Relaxed structures from a DFT study of Rh on Ru's site at the intrinsic stacking fault on (111) in Ru (Fm-3m)

They can include metastable forms, forms that only their symmetry keeps from distorting, and reference structures, such as a clean host or a free molecule. Many lattices were held, and may come from another functional. Learned potentials proposed many of the starting structures, and made any amorphous part.

A periodic cell with the fault and a point defect at one site (1 Rh and 131 Ru atoms), relaxed in r2SCAN:
132
Lattice="8.0307 -4.6366 0 0 9.2731 0 0 0 23.9451" pbc="T T T"
Ru 4.015 -2.319 0.044
Ru 6.692 -2.318 0.045
Ru 0 0 0.045
Ru 2.676 0 0.045
Ru 5.354 0 0.044
Ru 1.338 2.318 0.045
Ru 4.015 2.318 0.045
Ru 6.692 2.318 0.044
Ru 0 4.637 0.044
Ru 2.677 4.637 0.044
Ru 5.354 4.637 0.044
Ru 1.338 6.955 0.045
Ru 5.354 -3.091 2.228
Ru 1.338 -0.773 2.229
Ru 4.016 -0.773 2.231
Ru 6.692 -0.773 2.228
Ru 0 1.546 2.229
Ru 2.677 1.546 2.229
Ru 5.354 1.546 2.228
Ru 1.338 3.865 2.231
Ru 4.016 3.863 2.228
Ru 6.691 3.863 2.231
Ru 0.001 6.182 2.228
Ru 2.676 6.182 2.228
Ru 6.692 -3.863 4.419
Ru 5.35 -1.544 4.415
Ru 8.03 -1.546 4.419
Ru 1.338 0.773 4.418
Ru 4.016 0.774 4.419
Ru 6.692 0.773 4.421
Ru 2.678 3.091 4.419
Ru 5.357 3.093 4.415
Ru 1.338 5.405 4.415
Ru 4.015 5.409 4.421
Ru 0.001 7.727 4.419
Ru 2.676 7.727 4.419
Ru 4.017 -2.319 6.592
Ru 6.696 -2.321 6.6
Ru 2.678 -0.001 6.591
Ru 5.355 -0.001 6.592
Ru 1.338 2.319 6.591
Ru 4.011 2.316 6.6
Ru 6.691 2.317 6.592
Ru 0 4.639 6.592
Ru 2.677 4.639 6.592
Ru 5.352 4.635 6.592
Ru 8.03 4.636 6.591
Ru 1.338 6.959 6.6
Ru 5.355 -3.09 8.798
Ru 8.02 -3.085 8.782
Ru 4.017 -0.774 8.805
Ru 6.692 -0.774 8.798
Ru 5.353 1.546 8.798
Ru 2.688 1.552 8.782
Ru 1.338 3.865 8.805
Ru 4.016 3.863 8.798
Ru 6.691 3.863 8.805
Ru 0.001 6.183 8.798
Ru 2.676 6.183 8.798
Ru 1.338 8.488 8.782
Ru 6.688 -3.861 10.964
Ru 5.354 -1.546 10.963
Ru 8.026 -1.543 10.964
Rh 1.338 0.773 10.953
Ru 4.02 0.775 10.964
Ru 6.692 0.773 10.964
Ru 2.681 3.094 10.964
Ru 5.353 3.091 10.963
Ru 1.338 5.41 10.963
Ru 4.015 5.409 10.964
Ru 0 7.722 10.964
Ru 2.677 7.722 10.964
Ru 5.352 -3.091 13.072
Ru 1.338 -0.773 13.086
Ru 4.015 -0.773 13.069
Ru 6.691 -0.772 13.072
Ru 0 1.546 13.086
Ru 2.677 1.546 13.086
Ru 5.355 1.546 13.072
Ru 1.338 3.863 13.069
Ru 4.016 3.865 13.072
Ru 6.693 3.864 13.069
Ru -0.001 6.181 13.072
Ru 2.677 6.181 13.072
Ru 6.692 -3.861 15.231
Ru 5.355 -1.546 15.234
Ru 8.028 -1.547 15.231
Ru 1.338 0.773 15.241
Ru 4.015 0.776 15.231
Ru 6.692 0.773 15.235
Ru 2.679 3.09 15.231
Ru 5.353 3.091 15.234
Ru 1.338 5.41 15.234
Ru 4.015 5.409 15.235
Ru 0.003 7.726 15.231
Ru 2.674 7.726 15.231
Ru 4.016 -2.318 17.442
Ru 6.692 -2.318 17.44
Ru 2.68 -0.002 17.442
Ru 5.354 -0.001 17.442
Ru 1.338 2.322 17.442
Ru 4.015 2.318 17.44
Ru 6.692 2.319 17.442
Ru 0.001 4.637 17.442
Ru 2.676 4.637 17.442
Ru 5.354 4.636 17.442
Ru 8.028 4.635 17.442
Ru 1.338 6.955 17.44
Ru 5.354 -3.091 19.615
Ru 1.338 -0.772 19.615
Ru 4.016 -0.773 19.615
Ru 6.693 -0.773 19.615
Ru 0 1.545 19.615
Ru 2.677 1.545 19.615
Ru 5.354 1.545 19.615
Ru 1.338 3.864 19.615
Ru 4.015 3.864 19.615
Ru 6.692 3.864 19.615
Ru 0 6.182 19.615
Ru 2.677 6.182 19.615
Ru 6.692 -3.864 21.804
Ru 2.677 -1.546 21.804
Ru 5.354 -1.545 21.805
Ru 1.338 0.773 21.804
Ru 4.016 0.773 21.804
Ru 6.692 0.773 21.805
Ru 0 3.091 21.804
Ru 2.677 3.091 21.804
Ru 5.354 3.091 21.805
Ru 1.338 5.409 21.805
Ru 4.015 5.409 21.805
Ru 0 7.727 21.804

A periodic cell with the fault and a point defect at one site (1 Rh and 131 Ru atoms), relaxed in r2SCAN:
132
Lattice="8.0307 -4.6366 0 0 9.2731 0 0 0 23.9451" pbc="T T T"
Ru 4.015 -2.318 0.044
Ru 6.693 -2.318 0.044
Ru -0.001 0 0.046
Ru 2.677 0 0.045
Ru 5.354 0 0.046
Ru 1.338 2.318 0.045
Ru 4.015 2.318 0.045
Ru 6.692 2.319 0.044
Ru 0 4.636 0.044
Ru 2.677 4.637 0.046
Ru 5.354 4.636 0.044
Ru 1.339 6.955 0.044
Ru 5.354 -3.091 2.232
Ru 1.339 -0.773 2.229
Ru 4.015 -0.773 2.229
Ru 6.69 -0.772 2.226
Ru 0 1.546 2.229
Ru 2.677 1.546 2.228
Ru 5.354 1.546 2.229
Ru 1.338 3.864 2.229
Ru 4.015 3.864 2.229
Ru 6.694 3.865 2.226
Ru 0 6.182 2.232
Ru 2.677 6.18 2.226
Ru 2.677 -1.544 4.424
Ru 5.355 -1.547 4.417
Ru 1.339 0.773 4.419
Ru 4.015 0.773 4.419
Ru 6.694 0.773 4.417
Ru 0.002 3.09 4.424
Ru 2.677 3.091 4.419
Ru 5.352 3.09 4.424
Ru 8.03 3.09 4.417
Ru 1.338 5.411 4.417
Ru 4.016 5.411 4.417
Ru 6.691 5.409 4.417
Ru 4.015 -2.316 6.591
Ru 6.694 -2.319 6.591
Ru 0.002 0.001 6.597
Ru 2.677 -0.007 6.581
Ru 5.352 0.001 6.597
Ru 1.332 2.322 6.581
Ru 4.022 2.322 6.581
Ru 6.691 2.318 6.591
Ru 0.001 4.635 6.591
Ru 2.677 4.634 6.597
Ru 5.352 4.635 6.591
Ru 1.339 6.957 6.591
Ru 5.354 -3.091 8.803
Ru 8.016 -3.093 8.798
Ru 4.024 -0.784 8.798
Ru 6.691 -0.772 8.799
Rh 2.677 1.546 8.791
Ru 5.368 1.544 8.798
Ru 1.333 3.877 8.798
Ru 4.021 3.877 8.798
Ru 6.693 3.864 8.799
Ru 0 6.182 8.803
Ru 2.677 6.181 8.799
Ru 1.329 8.489 8.798
Ru 6.692 -3.863 10.964
Ru 2.677 -1.542 10.963
Ru 5.354 -1.546 10.964
Ru 1.338 0.772 10.97
Ru 4.016 0.772 10.97
Ru 6.693 0.773 10.964
Ru 0.003 3.089 10.963
Ru 2.677 3.092 10.97
Ru 5.351 3.089 10.963
Ru 1.338 5.41 10.964
Ru 4.016 5.41 10.964
Ru 0 7.727 10.964
Ru 5.354 -3.091 13.071
Ru 1.337 -0.772 13.072
Ru 4.016 -0.772 13.072
Ru 6.693 -0.773 13.069
Ru 0 1.544 13.072
Ru 2.677 1.546 13.076
Ru 5.354 1.544 13.072
Ru 1.34 3.864 13.072
Ru 4.014 3.864 13.072
Ru 6.691 3.863 13.069
Ru 0 6.182 13.071
Ru 2.677 6.183 13.069
Ru 6.692 -3.864 15.234
Ru 2.677 -1.544 15.231
Ru 5.354 -1.545 15.234
Ru 1.338 0.772 15.234
Ru 4.016 0.772 15.234
Ru 6.692 0.773 15.234
Ru 0.001 3.09 15.231
Ru 2.677 3.092 15.234
Ru 5.353 3.09 15.231
Ru 1.339 5.41 15.234
Ru 4.015 5.41 15.234
Ru 0 7.728 15.234
Ru 4.016 -2.318 17.442
Ru 6.693 -2.319 17.442
Ru 2.677 0 17.442
Ru 5.355 -0.001 17.442
Ru 1.339 2.318 17.442
Ru 4.015 2.318 17.442
Ru 6.692 2.318 17.442
Ru 0.001 4.636 17.442
Ru 2.677 4.638 17.442
Ru 5.353 4.636 17.442
Ru 8.03 4.636 17.442
Ru 1.338 6.955 17.442
Ru 5.354 -3.091 19.614
Ru 1.339 -0.773 19.615
Ru 4.015 -0.773 19.615
Ru 6.693 -0.773 19.616
Ru 0 1.546 19.615
Ru 2.677 1.546 19.615
Ru 5.354 1.546 19.615
Ru 1.338 3.864 19.615
Ru 4.016 3.864 19.615
Ru 6.692 3.864 19.616
Ru 0 6.182 19.614
Ru 2.677 6.182 19.616
Ru 6.692 -3.864 21.805
Ru 2.677 -1.546 21.806
Ru 5.354 -1.545 21.805
Ru 1.339 0.773 21.805
Ru 4.015 0.773 21.805
Ru 6.692 0.773 21.805
Ru 0 3.091 21.806
Ru 2.677 3.091 21.805
Ru 5.354 3.091 21.806
Ru 1.339 5.409 21.805
Ru 4.015 5.409 21.805
Ru 0 7.728 21.805

A periodic cell with the fault and a point defect at one site (1 Rh and 131 Ru atoms), relaxed in r2SCAN:
132
Lattice="8.0307 -4.6366 0 0 9.2731 0 0 0 23.9451" pbc="T T T"
Ru 4.013 -2.317 0.041
Ru 6.692 -2.318 0.045
Ru 0 0 0.044
Ru 2.677 0 0.045
Ru 5.354 0 0.047
Ru 1.339 2.318 0.045
Ru 4.018 2.32 0.041
Ru 6.692 2.318 0.045
Ru 0 4.634 0.041
Ru 2.677 4.637 0.047
Ru 5.354 4.637 0.045
Ru 1.338 6.955 0.045
Ru 5.357 -3.093 2.234
Ru 1.338 -0.772 2.23
Ru 4.019 -0.773 2.227
Ru 6.691 -0.77 2.227
Ru 0 1.544 2.23
Ru 2.674 1.544 2.234
Ru 5.352 1.543 2.227
Ru 1.34 3.867 2.227
Ru 4.012 3.863 2.227
Ru 6.693 3.864 2.23
Ru 0 6.186 2.234
Ru 2.679 6.179 2.227
Ru 6.684 -3.859 4.407
Ru 2.674 -1.544 4.422
Ru 5.356 -1.548 4.417
Ru 1.347 0.777 4.407
Ru 4.013 0.772 4.417
Ru 6.693 0.775 4.417
Ru 0 3.088 4.422
Ru 2.675 3.089 4.417
Ru 5.356 3.093 4.422
Ru 1.337 5.412 4.417
Ru 4.018 5.409 4.417
Ru 0 7.718 4.407
Ru 4.015 -2.318 6.591
Ru 6.684 -2.307 6.592
Rh 0 0 6.597
Ru 2.691 0.001 6.592
Ru 5.354 0 6.59
Ru 1.346 2.33 6.592
Ru 4.016 2.318 6.591
Ru 6.686 2.306 6.592
Ru 0 4.636 6.591
Ru 2.677 4.637 6.59
Ru 5.34 4.638 6.592
Ru 1.345 6.942 6.592
Ru 5.357 -3.093 8.796
Ru 1.347 -0.777 8.809
Ru 4.012 -0.772 8.8
Ru 6.693 -0.776 8.8
Ru 2.674 1.544 8.796
Ru 5.356 1.548 8.8
Ru 0 1.555 8.809
Ru 1.338 3.861 8.8
Ru 4.018 3.865 8.8
Ru 6.684 3.859 8.809
Ru 0 6.186 8.796
Ru 2.675 6.184 8.8
Ru 6.692 -3.864 10.961
Ru 2.677 -1.546 10.96
Ru 5.353 -1.546 10.963
Ru 1.338 0.773 10.961
Ru 4.016 0.774 10.963
Ru 6.693 0.772 10.963
Ru 0 3.091 10.96
Ru 2.678 3.091 10.963
Ru 5.354 3.091 10.96
Ru 1.338 5.409 10.963
Ru 4.015 5.41 10.963
Ru 0 7.728 10.961
Ru 5.354 -3.091 13.07
Ru 1.339 -0.773 13.071
Ru 4.015 -0.773 13.071
Ru 6.692 -0.773 13.071
Ru 0 1.546 13.071
Ru 2.677 1.546 13.07
Ru 5.354 1.546 13.071
Ru 1.338 3.863 13.071
Ru 4.016 3.864 13.071
Ru 6.692 3.863 13.071
Ru 0 6.182 13.07
Ru 2.677 6.182 13.071
Ru 6.693 -3.864 15.235
Ru 2.677 -1.546 15.234
Ru 5.353 -1.544 15.235
Ru 1.337 0.772 15.235
Ru 4.017 0.773 15.235
Ru 6.691 0.772 15.235
Ru 0 3.091 15.234
Ru 2.677 3.092 15.235
Ru 5.354 3.091 15.234
Ru 1.339 5.408 15.235
Ru 4.014 5.409 15.235
Ru 0 7.729 15.235
Ru 4.016 -2.318 17.442
Ru 6.692 -2.319 17.442
Ru 0 0 17.442
Ru 2.677 0.001 17.442
Ru 5.354 0 17.442
Ru 1.339 2.318 17.442
Ru 4.015 2.318 17.442
Ru 6.693 2.318 17.442
Ru 0 4.637 17.442
Ru 2.677 4.637 17.442
Ru 5.354 4.637 17.442
Ru 1.338 6.955 17.442
Ru 5.354 -3.091 19.616
Ru 1.338 -0.773 19.615
Ru 4.015 -0.773 19.616
Ru 6.692 -0.773 19.616
Ru 0 1.545 19.615
Ru 2.677 1.546 19.616
Ru 5.354 1.545 19.616
Ru 1.339 3.864 19.616
Ru 4.015 3.864 19.616
Ru 6.693 3.864 19.615
Ru 0 6.182 19.616
Ru 2.677 6.182 19.616
Ru 6.692 -3.864 21.806
Ru 2.678 -1.546 21.807
Ru 5.354 -1.546 21.805
Ru 1.338 0.773 21.806
Ru 4.015 0.773 21.805
Ru 6.693 0.773 21.805
Ru 0 3.092 21.807
Ru 2.677 3.091 21.805
Ru 5.353 3.091 21.807
Ru 1.338 5.41 21.805
Ru 4.016 5.41 21.805
Ru 0 7.728 21.806

A periodic cell with the fault and a point defect at one site (1 Rh and 131 Ru atoms), relaxed in r2SCAN:
132
Lattice="8.0307 -4.6366 0 0 9.2731 0 0 0 23.9451" pbc="T T T"
Ru 4.015 -2.316 0.043
Ru 6.695 -2.319 0.043
Ru 0.002 0.001 0.048
Ru 2.677 -0.009 0.033
Ru 5.352 0.001 0.048
Ru 1.33 2.323 0.033
Ru 4.023 2.323 0.033
Ru 6.69 2.318 0.043
Ru 0.002 4.635 0.043
Ru 2.677 4.634 0.048
Ru 5.352 4.635 0.043
Ru 1.339 6.957 0.043
Ru 5.354 -3.091 2.229
Ru 8.017 -3.091 2.228
Ru 4.022 -0.785 2.228
Ru 6.692 -0.773 2.228
Rh 2.677 1.546 2.23
Ru 5.367 1.546 2.228
Ru 1.332 3.875 2.228
Ru 4.022 3.875 2.228
Ru 6.692 3.864 2.228
Ru 0 6.182 2.229
Ru 2.677 6.182 2.228
Ru 1.332 8.489 2.228
Ru 6.694 -3.863 4.42
Ru 2.677 -1.542 4.416
Ru 5.352 -1.544 4.42
Ru 1.33 0.768 4.43
Ru 4.023 0.768 4.43
Ru 6.69 0.774 4.42
Ru 0.003 3.09 4.416
Ru 2.677 3.1 4.43
Ru 5.351 3.09 4.416
Ru 1.339 5.407 4.42
Ru 4.015 5.407 4.42
Ru 0.002 7.729 4.42
Ru 6.691 -2.317 6.593
Ru 0.002 0.001 6.588
Ru 2.677 0 6.59
Ru 5.351 0.001 6.588
Ru 8.029 0.001 6.593
Ru 1.338 2.318 6.59
Ru 4.015 2.318 6.59
Ru 6.694 2.319 6.593
Ru 2.677 4.634 6.588
Ru 5.356 4.638 6.593
Ru 1.339 6.953 6.593
Ru 4.015 6.953 6.593
Ru 5.354 -3.091 8.797
Ru 1.338 -0.773 8.8
Ru 4.015 -0.773 8.8
Ru 6.695 -0.774 8.803
Ru 0 1.545 8.8
Ru 2.677 1.546 8.801
Ru 5.354 1.545 8.8
Ru 1.339 3.864 8.8
Ru 4.015 3.864 8.8
Ru 6.69 3.862 8.803
Ru 0 6.182 8.797
Ru 2.677 6.185 8.803
Ru 6.692 -3.864 10.964
Ru 2.677 -1.546 10.962
Ru 5.354 -1.546 10.964
Ru 1.338 0.773 10.962
Ru 4.015 0.773 10.962
Ru 6.692 0.773 10.964
Ru -0.001 3.091 10.962
Ru 2.677 3.091 10.962
Ru 5.354 3.091 10.962
Ru 1.339 5.409 10.964
Ru 4.015 5.409 10.964
Ru 0 7.728 10.964
Ru 5.354 -3.091 13.071
Ru 1.339 -0.773 13.07
Ru 4.015 -0.773 13.07
Ru 6.692 -0.773 13.071
Ru 0 1.546 13.07
Ru 2.677 1.546 13.071
Ru 5.354 1.546 13.07
Ru 1.338 3.864 13.07
Ru 4.015 3.864 13.07
Ru 6.692 3.864 13.071
Ru 0 6.182 13.071
Ru 2.677 6.182 13.071
Ru 6.692 -3.864 15.234
Ru 2.677 -1.546 15.234
Ru 5.354 -1.546 15.234
Ru 1.339 0.773 15.234
Ru 4.015 0.773 15.234
Ru 6.692 0.773 15.234
Ru 0 3.091 15.234
Ru 2.677 3.091 15.234
Ru 5.354 3.091 15.234
Ru 1.338 5.409 15.234
Ru 4.015 5.409 15.234
Ru 0 7.728 15.234
Ru 4.015 -2.318 17.441
Ru 6.692 -2.318 17.441
Ru 0 0 17.443
Ru 2.677 0 17.442
Ru 5.354 0 17.443
Ru 1.339 2.318 17.442
Ru 4.015 2.318 17.442
Ru 6.692 2.319 17.441
Ru 0 4.636 17.441
Ru 2.677 4.637 17.443
Ru 5.354 4.636 17.441
Ru 1.339 6.955 17.441
Ru 5.354 -3.091 19.617
Ru 1.339 -0.773 19.615
Ru 4.015 -0.773 19.615
Ru 6.69 -0.772 19.612
Ru 0 1.546 19.615
Ru 2.677 1.546 19.614
Ru 5.354 1.546 19.615
Ru 1.338 3.864 19.615
Ru 4.016 3.864 19.615
Ru 6.694 3.865 19.612
Ru 0 6.182 19.617
Ru 2.677 6.18 19.612
Ru 2.677 -1.542 21.809
Ru 5.356 -1.547 21.803
Ru 1.339 0.773 21.807
Ru 4.015 0.773 21.807
Ru 6.695 0.772 21.803
Ru 0.003 3.089 21.809
Ru 2.677 3.091 21.807
Ru 5.351 3.089 21.809
Ru 8.029 3.089 21.803
Ru 1.338 5.412 21.803
Ru 4.016 5.412 21.803
Ru 6.69 5.409 21.803

A periodic cell with the fault and a point defect at one site (1 Rh and 131 Ru atoms), relaxed in r2SCAN:
132
Lattice="8.0307 -4.6366 0 0 9.2731 0 0 0 23.9451" pbc="T T T"
Ru 4.015 -2.318 0.044
Ru 6.685 -2.306 0.044
Rh 0 0 0.044
Ru 2.691 0 0.044
Ru 5.354 0 0.044
Ru 1.345 2.33 0.044
Ru 4.015 2.318 0.044
Ru 6.685 2.306 0.044
Ru 0 4.637 0.044
Ru 2.677 4.637 0.044
Ru 5.34 4.637 0.044
Ru 1.345 6.943 0.044
Ru 5.356 -3.092 2.227
Ru 1.346 -0.777 2.24
Ru 4.014 -0.772 2.231
Ru 6.692 -0.775 2.231
Ru 2.675 1.544 2.227
Ru 5.355 1.547 2.231
Ru 0 1.554 2.24
Ru 1.338 3.862 2.231
Ru 4.017 3.865 2.231
Ru 6.685 3.86 2.24
Ru 0 6.184 2.227
Ru 2.675 6.183 2.231
Ru 6.692 -3.864 4.419
Ru 2.674 -1.544 4.417
Ru 5.352 -1.545 4.421
Ru 1.338 0.773 4.419
Ru 4.017 0.774 4.421
Ru 6.692 0.77 4.421
Ru 0 3.088 4.417
Ru 2.679 3.092 4.421
Ru 5.357 3.093 4.417
Ru 1.338 5.407 4.421
Ru 4.013 5.411 4.421
Ru 0 7.728 4.419
Ru 4.016 -2.319 6.596
Ru 6.693 -2.318 6.593
Ru 0 0 6.594
Ru 2.677 -0.001 6.593
Ru 5.354 0 6.592
Ru 1.338 2.319 6.593
Ru 4.014 2.318 6.596
Ru 6.692 2.319 6.593
Ru 0 4.638 6.596
Ru 2.677 4.637 6.592
Ru 5.354 4.636 6.593
Ru 1.339 6.955 6.593
Ru 5.353 -3.091 8.8
Ru 1.338 -0.773 8.801
Ru 4.016 -0.773 8.802
Ru 6.693 -0.772 8.802
Ru 0 1.545 8.801
Ru 2.677 1.546 8.8
Ru 5.353 1.546 8.802
Ru 1.338 3.864 8.802
Ru 4.015 3.863 8.802
Ru 6.692 3.864 8.801
Ru 0 6.182 8.8
Ru 2.677 6.182 8.802
Ru 6.692 -3.864 10.963
Ru 2.677 -1.545 10.962
Ru 5.354 -1.546 10.963
Ru 1.338 0.773 10.963
Ru 4.015 0.773 10.963
Ru 6.692 0.773 10.963
Ru 0 3.091 10.962
Ru 2.677 3.091 10.963
Ru 5.354 3.091 10.962
Ru 1.338 5.41 10.963
Ru 4.016 5.409 10.963
Ru 0 7.728 10.963
Ru 5.354 -3.091 13.071
Ru 1.338 -0.773 13.071
Ru 4.015 -0.773 13.07
Ru 6.692 -0.773 13.07
Ru 0 1.546 13.071
Ru 2.677 1.545 13.071
Ru 5.354 1.546 13.07
Ru 1.338 3.864 13.07
Ru 4.016 3.864 13.07
Ru 6.692 3.864 13.071
Ru 0 6.182 13.071
Ru 2.677 6.182 13.07
Ru 6.692 -3.864 15.233
Ru 2.677 -1.546 15.234
Ru 5.353 -1.546 15.232
Ru 1.338 0.773 15.233
Ru 4.016 0.773 15.232
Ru 6.693 0.772 15.232
Ru 0 3.092 15.234
Ru 2.677 3.091 15.232
Ru 5.353 3.091 15.234
Ru 1.338 5.409 15.232
Ru 4.015 5.41 15.232
Ru 0 7.728 15.233
Ru 4.014 -2.318 17.437
Ru 6.692 -2.319 17.441
Ru 0 0 17.44
Ru 2.677 0.001 17.441
Ru 5.354 0 17.442
Ru 1.339 2.318 17.441
Ru 4.016 2.319 17.437
Ru 6.693 2.318 17.441
Ru 0 4.635 17.437
Ru 2.677 4.637 17.442
Ru 5.354 4.637 17.441
Ru 1.338 6.955 17.441
Ru 5.357 -3.093 19.617
Ru 1.338 -0.773 19.614
Ru 4.017 -0.774 19.612
Ru 6.692 -0.77 19.612
Ru 0 1.546 19.614
Ru 2.674 1.544 19.617
Ru 5.352 1.545 19.612
Ru 1.338 3.866 19.612
Ru 4.013 3.862 19.612
Ru 6.692 3.864 19.614
Ru 0 6.185 19.617
Ru 2.679 6.181 19.612
Ru 6.685 -3.86 21.794
Ru 2.675 -1.544 21.807
Ru 5.355 -1.547 21.803
Ru 1.346 0.777 21.794
Ru 4.014 0.772 21.803
Ru 6.692 0.775 21.803
Ru 0 3.089 21.807
Ru 2.675 3.09 21.803
Ru 5.356 3.092 21.807
Ru 1.338 5.411 21.803
Ru 4.017 5.408 21.803
Ru 0 7.719 21.794
